Relaxed structures: TaWCo4

In TaWCo4, every W atom was replaced by Nb or Mo. Each began in the structure of TaWCo4, and the atoms and the lattice relaxed within its symmetry.

TaWCo4 (P-3m1), relaxed in AM05 (VASP):
{"group": "P-3m1", "cell": {"a": 4.642, "c": 7.591}, "sites": [["Co", "1a", 0, 0, 0], ["Co", "1b", 0, 0, 0.5], ["Co", "6i", 0.1681, 0.3361, 0.7481], ["Ta", "2d", "1/3", "2/3", 0.0752], ["W", "2d", "1/3", "2/3", 0.4432]]}

TaWCo4 (P-3m1), relaxed in HSE06 (our DFT code):
{"group": "P-3m1", "cell": {"a": 4.648, "c": 7.665}, "sites": [["Co", "1a", 0, 0, 0], ["Co", "1b", 0, 0, 0.5], ["Co", "6i", 0.1663, 0.3327, 0.7466], ["Ta", "2d", "1/3", "2/3", 0.0839], ["W", "2d", "1/3", "2/3", 0.4458]]}

TaNbCo4 (P-3m1), spin-polarized, relaxed in r2SCAN (our DFT code):
{"group": "P-3m1", "cell": {"a": 4.785, "c": 7.846}, "sites": [["Co", "1a", 0, 0, 0], ["Co", "1b", 0, 0, 0.5], ["Co", "6i", 0.1696, 0.3392, 0.7516], ["Nb", "2d", "1/3", "2/3", 0.4422], ["Ta", "2d", "1/3", "2/3", 0.0606]]}

TaNbCo4 (P-3m1), spin-polarized, relaxed in PBEsol (our DFT code):
{"group": "P-3m1", "cell": {"a": 4.706, "c": 7.655}, "sites": [["Co", "1a", 0, 0, 0], ["Co", "1b", 0, 0, 0.5], ["Co", "6i", 0.1681, 0.3362, 0.7513], ["Nb", "2d", "1/3", "2/3", 0.4358], ["Ta", "2d", "1/3", "2/3", 0.0661]]}

TaNbCo4 (P-3m1), spin-polarized, relaxed in AM05 (VASP) (doubtful):
{"group": "P-3m1", "cell": {"a": 4.695, "c": 7.658}, "sites": [["Co", "1a", 0, 0, 0], ["Co", "1b", 0, 0, 0.5], ["Co", "6i", 0.1676, 0.3352, 0.7516], ["Nb", "2d", "1/3", "2/3", 0.4348], ["Ta", "2d", "1/3", "2/3", 0.0654]]}

TaNbCo4 (P-3m1), spin-polarized, relaxed in HSE06 (our DFT code) (doubtful):
{"group": "P-3m1", "cell": {"a": 4.786, "c": 8.18}, "sites": [["Co", "1a", 0, 0, 0], ["Co", "1b", 0, 0, 0.5], ["Co", "6i", 0.1682, 0.3363, 0.751], ["Nb", "2d", "1/3", "2/3", 0.4408], ["Ta", "2d", "1/3", "2/3", 0.0619]]}

TaMoCo4 (P-3m1), spin-polarized, relaxed in r2SCAN (our DFT code):
{"group": "P-3m1", "cell": {"a": 4.74, "c": 7.759}, "sites": [["Co", "1a", 0, 0, 0], ["Co", "1b", 0, 0, 0.5], ["Co", "6i", 0.1698, 0.3396, 0.7489], ["Mo", "2d", "1/3", "2/3", 0.4507], ["Ta", "2d", "1/3", "2/3", 0.07]]}

TaMoCo4 (P-3m1), spin-polarized, relaxed in PBEsol (our DFT code):
{"group": "P-3m1", "cell": {"a": 4.656, "c": 7.604}, "sites": [["Co", "1a", 0, 0, 0], ["Co", "1b", 0, 0, 0.5], ["Co", "6i", 0.1683, 0.3366, 0.7491], ["Mo", "2d", "1/3", "2/3", 0.4443], ["Ta", "2d", "1/3", "2/3", 0.0767]]}

TaMoCo4 (P-3m1), spin-polarized, relaxed in HSE06 (our DFT code) (doubtful):
{"group": "P-3m1", "cell": {"a": 4.763, "c": 7.949}, "sites": [["Co", "1a", 0, 0, 0], ["Co", "1b", 0, 0, 0.5], ["Co", "6i", 0.169, 0.338, 0.7466], ["Mo", "2d", "1/3", "2/3", 0.4431], ["Ta", "2d", "1/3", "2/3", 0.0693]]}
